Relaxed structures: Ir(111) on AlF3(11−20) (rhombohedral trifluoride structure)

The metal film is strained to fit the substrate, and the learned potential PET-MAD placed it. DFT then relaxed the substrate's upper half and the film's two nearest planes, with the rest of the film rigid.

The substrate's slab alone (16 Al and 48 F atoms), relaxed in r2SCAN+rVV10:
64
Lattice="-6.9337 0 0 -0.5675 -9.9883 0 0 0 30.1801" pbc="T T F"
F -4.503 -9.116 5.5
F -6.75 -5.866 5.5
F -4.22 -4.122 5.5
F -6.466 -0.872 5.5
F -2.018 -4.994 6.392
F -1.734 0 6.392
Al -4.049 -9.931 6.85
Al -7.205 -5.051 6.851
Al -3.765 -4.937 6.85
Al -6.921 -0.057 6.851
F -5.485 -4.995 7.476
F -5.201 0 7.476
F -0.776 -8.458 7.646
F -3.543 -6.525 7.646
F -0.492 -3.464 7.646
F -3.259 -1.53 7.646
F -3.602 -8.957 8.248
F -0.717 -6.025 8.249
F -3.318 -3.963 8.248
F -0.434 -1.031 8.249
F -5.626 -7.491 8.707
F -5.343 -2.497 8.707
Al -7.353 -7.519 9.167
Al -3.899 -7.463 9.167
Al -7.069 -2.525 9.167
Al -3.616 -2.469 9.167
F -2.159 -7.491 9.636
F -1.876 -2.497 9.636
F -7.094 -8.992 10.129
F -4.158 -5.99 10.129
F -6.81 -3.998 10.129
F -3.874 -0.996 10.129
F -4.277 -8.461 10.636
F -6.974 -6.521 10.635
F -3.994 -3.466 10.636
F -6.691 -1.526 10.635
F -2.018 -4.994 11.103
F -1.734 -0.001 11.108
Al -4.04 -9.956 11.578
Al -7.214 -5.026 11.576
Al -3.756 -4.961 11.577
Al -6.93 -0.033 11.578
F -5.768 -9.987 12.028
F -5.485 -4.991 12.027
F -0.86 -8.525 12.496
F -3.457 -6.455 12.495
F -0.582 -3.527 12.486
F -3.178 -1.459 12.502
F -3.687 -9.02 13.104
F -0.634 -5.959 13.101
F -3.402 -4.025 13.103
F -0.348 -0.968 13.104
F -5.625 -7.486 13.266
F -5.344 -2.491 13.273
Al -7.345 -7.549 13.892
Al -3.905 -7.427 13.892
Al -7.064 -2.565 13.888
Al -3.623 -2.438 13.898
F -2.158 -7.49 14.354
F -1.874 -2.49 14.357
F -6.891 -8.378 15.234
F -4.356 -6.597 15.238
F -6.62 -3.438 15.204
F -4.08 -1.636 15.256

The substrate's slab alone (16 Al and 48 F atoms), relaxed in r2SCAN+rVV10:
64
Lattice="-6.9337 0 0 -0.5675 -9.9883 0 0 0 30.1801" pbc="T T F"
F -4.503 -9.116 5.5
F -6.75 -5.866 5.5
F -4.22 -4.122 5.5
F -6.466 -0.872 5.5
F -2.018 -4.994 6.392
F -1.734 0 6.392
Al -4.049 -9.931 6.85
Al -7.205 -5.051 6.851
Al -3.765 -4.937 6.85
Al -6.921 -0.057 6.851
F -5.485 -4.995 7.476
F -5.201 0 7.476
F -0.776 -8.458 7.646
F -3.543 -6.525 7.646
F -0.492 -3.464 7.646
F -3.259 -1.53 7.646
F -3.602 -8.957 8.248
F -0.717 -6.025 8.249
F -3.318 -3.963 8.248
F -0.434 -1.031 8.249
F -5.626 -7.491 8.707
F -5.343 -2.497 8.707
Al -7.353 -7.519 9.167
Al -3.899 -7.463 9.167
Al -7.069 -2.525 9.167
Al -3.616 -2.469 9.167
F -2.159 -7.491 9.636
F -1.876 -2.497 9.636
F -7.094 -8.992 10.129
F -4.158 -5.99 10.129
F -6.81 -3.998 10.129
F -3.874 -0.996 10.129
F -4.276 -8.46 10.637
F -6.977 -6.522 10.637
F -3.992 -3.466 10.637
F -6.693 -1.528 10.637
F -2.018 -4.994 11.107
F -1.734 0 11.107
Al -4.039 -9.957 11.578
Al -7.213 -5.026 11.578
Al -3.755 -4.963 11.578
Al -6.93 -0.032 11.578
F -5.485 -4.994 12.027
F -5.201 0 12.027
F -0.86 -8.526 12.497
F -3.459 -6.456 12.498
F -0.577 -3.532 12.497
F -3.175 -1.462 12.498
F -3.686 -9.024 13.104
F -0.633 -5.959 13.104
F -3.402 -4.029 13.104
F -0.349 -0.965 13.104
F -5.626 -7.491 13.265
F -5.342 -2.497 13.265
Al -7.346 -7.551 13.893
Al -3.906 -7.433 13.894
Al -7.062 -2.556 13.893
Al -3.623 -2.439 13.894
F -2.159 -7.491 14.355
F -1.875 -2.497 14.355
F -6.889 -8.376 15.238
F -4.364 -6.611 15.241
F -6.605 -3.382 15.238
F -4.08 -1.617 15.241

The strained film alone (44 Ir atoms), relaxed in r2SCAN+rVV10:
44
Lattice="-6.9337 0 0 -0.5675 -9.9883 0 0 0 30.1801" pbc="T T F"
Ir -4.776 -9.515 17.549
Ir -7.245 -8.607 17.549
Ir -2.781 -7.699 17.549
Ir -5.251 -6.791 17.549
Ir -0.787 -5.883 17.549
Ir -3.257 -4.975 17.549
Ir -5.727 -4.067 17.549
Ir -1.263 -3.159 17.549
Ir -3.733 -2.251 17.549
Ir -6.202 -1.343 17.549
Ir -1.738 -0.434 17.549
Ir -6.285 -9.832 19.732
Ir -1.821 -8.924 19.732
Ir -4.29 -8.016 19.732
Ir -6.76 -7.108 19.732
Ir -2.296 -6.2 19.732
Ir -4.766 -5.292 19.732
Ir -0.302 -4.384 19.732
Ir -2.772 -3.476 19.732
Ir -5.242 -2.568 19.732
Ir -0.778 -1.66 19.732
Ir -3.247 -0.752 19.732
Ir -3.331 -9.245 21.912
Ir -5.801 -8.337 21.912
Ir -1.337 -7.429 21.912
Ir -3.806 -6.521 21.912
Ir -6.276 -5.613 21.912
Ir -1.812 -4.705 21.912
Ir -4.282 -3.797 21.912
Ir -6.752 -2.889 21.912
Ir -2.288 -1.981 21.912
Ir -4.757 -1.073 21.912
Ir -0.293 -0.165 21.912
Ir -4.819 -9.548 24.126
Ir -7.288 -8.64 24.126
Ir -2.825 -7.732 24.126
Ir -5.294 -6.824 24.126
Ir -0.83 -5.916 24.126
Ir -3.3 -5.008 24.126
Ir -5.77 -4.1 24.126
Ir -1.306 -3.192 24.126
Ir -3.776 -2.284 24.126
Ir -6.245 -1.376 24.126
Ir -1.782 -0.468 24.126
